Relaxed crystal structures

Sr2Mn(PO4)(P2O7) (P21/c), relaxed in r2SCAN+U:
{"group": "P2_1/c", "cell": {"a": 6.668, "b": 6.848, "c": 19.124, "beta": 99.28}, "sites": [["Sr", "4e", 0.1615, 0.04, 0.2685], ["Sr", "4e", 0.185, 0.1425, 0.5724], ["Mn", "4e", 0.4592, 0.6317, 0.6235], ["P", "4e", 0.057, 0.1376, 0.9081], ["P", "4e", 0.3212, 0.6897, 0.4566], ["P", "4e", 0.3236, 0.5404, 0.2288], ["O", "4e", 0.0057, 0.1864, 0.449], ["O", "4e", 0.1296, 0.5211, 0.6246], ["O", "4e", 0.1876, 0.501, 0.4687], ["O", "4e", 0.1909, 0.662, 0.914], ["O", "4e", 0.191, 0.6926, 0.255], ["O", "4e", 0.1944, 0.137, 0.7026], ["O", "4e", 0.2034, 0.1802, 0.8566], ["O", "4e", 0.4112, 0.7399, 0.0316], ["O", "4e", 0.4232, 0.6117, 0.1638], ["O", "4e", 0.4895, 0.516, 0.7156], ["O", "4e", 0.4983, 0.6196, 0.4195]]}

SrMnTeO6 (P312), relaxed in r2SCAN+U:
{"group": "P312", "cell": {"a": 5.085, "c": 5.42}, "sites": [["Sr", "1a", 0, 0, 0], ["Mn", "1d", "1/3", "2/3", 0.5], ["Te", "1f", "2/3", "1/3", 0.5], ["O", "6l", 0.3774, -0.0029, 0.3023]]}

SrMn2O8 (Fddd), relaxed in r2SCAN+U:
{"group": "Fddd", "origin": 1, "cell": {"a": 16.718, "b": 13.771, "c": 5.785}, "sites": [["Sr", "8a", 0, 0, 0], ["Mn", "16e", 0.3237, 0, 0], ["O", "32h", 0.3782, 0.0023, 0.226], ["O", "32h", 0.2681, 0.0941, -0.0013]]}

BaMn2O8 (Fddd), no spin, relaxed in r2SCAN+U:
{"group": "Fddd", "origin": 1, "cell": {"a": 17.051, "b": 14.236, "c": 6.068}, "sites": [["Ba", "8a", 0, 0, 0], ["Mn", "16e", 0.3214, 0, 0], ["O", "32h", 0.3749, 0.0035, 0.2153], ["O", "32h", 0.267, 0.0911, -0.0055]]}

SrMn(PO4)2 (C2/m), relaxed in r2SCAN+U:
{"group": "C2/m", "cell": {"a": 7.865, "b": 5.121, "c": 7.31, "beta": 94.18}, "sites": [["Sr", "2c", 0, 0, 0.5], ["Mn", "2a", 0, 0, 0], ["P", "4i", 0.3686, 0, 0.2062], ["O", "4i", 0.2338, 0, 0.0454], ["O", "4i", 0.3086, 0, 0.3976], ["O", "8j", 0.483, 0.2466, 0.1885]]}

SrMnIrO6 (P312), relaxed in r2SCAN+U:
{"group": "P312", "cell": {"a": 5.08, "c": 5.365}, "sites": [["Sr", "1a", 0, 0, 0], ["Mn", "1d", "1/3", "2/3", 0.5], ["Ir", "1f", "2/3", "1/3", 0.5], ["O", "6l", 0.3745, -0.0045, 0.3038]]}

SrMn(PO4)2 (P-3), relaxed in r2SCAN+U:
{"group": "P-3", "cell": {"a": 4.75, "c": 7.245}, "sites": [["Sr", "1b", 0, 0, 0.5], ["Mn", "1a", 0, 0, 0], ["P", "2d", "1/3", "2/3", 0.2244], ["O", "2d", "1/3", "2/3", 0.4331], ["O", "6g", 0.2854, 0.3358, 0.1585]]}

SrMn(AsO4)2 (P-3), relaxed in r2SCAN+U:
{"group": "P-3", "cell": {"a": 4.907, "c": 7.302}, "sites": [["Sr", "1b", 0, 0, 0.5], ["Mn", "1a", 0, 0, 0], ["As", "2d", "1/3", "2/3", 0.2226], ["O", "2d", "1/3", "2/3", 0.4497], ["O", "6g", 0.2914, 0.3147, 0.1577]]}

SrMn(PO4)2 (C2/c), relaxed in r2SCAN+U:
{"group": "C2/c", "cell": {"a": 16.224, "b": 5.1, "c": 7.928, "beta": 115.71}, "sites": [["Sr", "4e", 0, 0.3072, 0.25], ["Mn", "4d", 0.25, 0.25, 0.5], ["P", "8f", 0.1477, 0.7598, 0.2634], ["O", "8f", 0.1654, 0.5325, 0.407], ["O", "8f", 0.1486, 0.0229, 0.3652], ["O", "8f", 0.0525, 0.7233, 0.109], ["O", "8f", 0.226, 0.7677, 0.2065]]}

SrMn(PO4)2 (C2/c), relaxed in r2SCAN+U:
{"group": "C2/c", "cell": {"a": 7.887, "b": 5.112, "c": 14.62, "beta": 93.72}, "sites": [["Sr", "4e", 0, -0.0354, 0.25], ["Mn", "4a", 0, 0, 0], ["P", "8f", 0.3669, -0.0014, 0.1029], ["O", "8f", 0.2324, 0.0052, 0.0233], ["O", "8f", -0.0302, 0.2383, 0.0988], ["O", "8f", -0.0082, -0.27, 0.0889], ["O", "8f", 0.3069, 0.024, 0.1985]]}
